Relaxed structures: In0.1875Al0.125Ga0.6875As/Al0.3125Ga0.6875As0.6875P0.3125 on GaAs(001)

Each layer is strained to the substrate's lattice, and an alloy is one quasirandom cell.

Bulk Al0.3125Ga0.6875As0.6875P0.3125, strained in its (001) plane (5 Al, 11 As, 11 Ga and 5 P atoms), relaxed in r2SCAN+rVV10:
32
Lattice="7.9917 0 0 0 7.9917 0 0 0 11.0617" pbc="T T T"
Ga -0.001 4.047 0.64
Ga 3.994 3.998 0.665
Al 7.985 7.942 0.654
Al 4 7.99 0.684
As 1.997 4.014 2.075
As 5.993 4.013 2.074
As 1.995 7.974 2.076
As 5.995 7.973 2.074
Ga 1.994 2 3.467
Ga 5.998 1.991 3.459
Al 2.046 5.996 3.521
Ga 5.948 6 3.511
As 4.003 1.991 4.877
As 7.985 1.992 4.874
P 4.005 6 4.88
As 7.984 5.998 4.871
Ga 4.043 4.045 6.234
Ga 7.946 3.998 6.261
Ga 4.001 7.941 6.271
Ga 7.988 7.988 6.292
As 2 4.01 7.605
P 5.994 4.009 7.608
P 1.997 7.976 7.604
P 5.996 7.98 7.608
Al 2.001 1.954 8.937
Ga 5.99 1.999 8.905
Al 6.038 5.994 8.945
Ga 1.956 6.035 8.985
As 4.002 1.988 10.332
As 7.983 1.991 10.336
As 4.006 6.004 10.33
P 7.983 6.004 10.332

A superlattice of the two layers (10 Al, 42 As, 33 Ga, 5 In and 6 P atoms), relaxed in r2SCAN:
96
Lattice="7.9917 0 0 0 7.9917 0 0 0 34.0301" pbc="T T T"
Ga -0.001 3.999 0.77
Ga 3.996 4.031 0.759
In 3.997 7.954 0.762
In 7.991 7.989 0.807
As 1.987 4.004 2.195
As 6.003 4.002 2.195
As 2.011 7.987 2.406
As 5.981 7.987 2.406
Ga 1.989 2.054 3.694
Ga 6.002 2.054 3.695
Ga 1.98 5.939 3.707
Ga 6.01 5.938 3.705
As 0 2.008 5.138
As 3.995 2.103 5.071
As 3.996 5.889 5.071
As 7.989 5.983 5.152
Al 0 0.001 6.578
Ga 0.001 3.994 6.558
Ga 3.996 3.997 6.568
In 3.995 7.991 6.579
As 1.996 3.985 7.967
As 5.997 3.994 7.966
As 6.089 0 8.104
As 1.899 7.989 8.106
Al 1.982 2.04 9.441
Ga 6.009 2.049 9.444
Ga 1.983 5.935 9.438
Ga 6.009 5.941 9.439
As 3.994 2.09 10.822
As 3.997 5.905 10.826
As 0.003 2.11 10.859
As 0 5.884 10.859
Ga 3.999 3.995 12.342
In -0.001 0.001 12.356
In 3.999 0.003 12.355
Ga 7.99 3.996 12.382
As 2.006 3.995 13.79
As 5.986 3.997 13.794
As 1.998 0.003 13.974
As 5.995 0.002 13.977
Ga 1.997 2.046 15.285
Ga 5.996 2.045 15.288
Ga 2.002 5.947 15.277
Ga 5.991 5.949 15.283
As 0.001 2.026 16.708
As 3.995 2.025 16.691
As 0.003 5.966 16.69
As 3.994 5.968 16.692
Al 3.99 0.003 18.07
Ga 0.001 4.005 18.136
Ga 3.995 3.995 18.119
Al 0.007 7.983 18.085
As 2.008 4.008 19.536
As 5.984 4.004 19.531
As 2.008 7.981 19.5
As 5.985 7.983 19.474
Ga 2.005 1.994 20.909
Ga 5.987 1.981 20.895
Al 2.048 6.003 20.948
Ga 5.946 6.012 20.929
As 4.003 1.989 22.317
As 7.984 1.987 22.294
P 4.007 6.006 22.303
As 7.983 6.005 22.287
Ga 7.943 4 23.674
Ga 4.043 4.051 23.661
Ga 4.002 7.941 23.693
Ga 7.987 7.988 23.708
As 1.995 4.011 25.025
P 5.996 4.011 25.028
P 1.995 7.976 25.013
P 5.997 7.98 25.018
Al 1.998 1.948 26.346
Ga 5.991 1.993 26.313
Ga 1.952 6.045 26.393
Al 6.038 6.003 26.354
As 4.003 1.973 27.733
As 7.982 1.977 27.742
As 4.006 6.02 27.73
P 7.98 6.019 27.736
Ga 0 4.049 29.07
Ga 3.994 3.998 29.09
Al 7.98 7.941 29.145
Al 4.005 7.99 29.171
As 1.997 4.021 30.482
As 5.993 4.012 30.481
As 1.997 7.976 30.563
As 5.994 7.97 30.582
Ga 1.991 2.04 31.902
Ga 6.001 2.038 31.911
Ga 5.945 5.947 31.969
Al 2.047 5.961 31.964
As 0.002 2.084 33.311
As 3.994 2.092 33.304
As 0.003 5.906 33.308
P 3.994 5.893 33.323
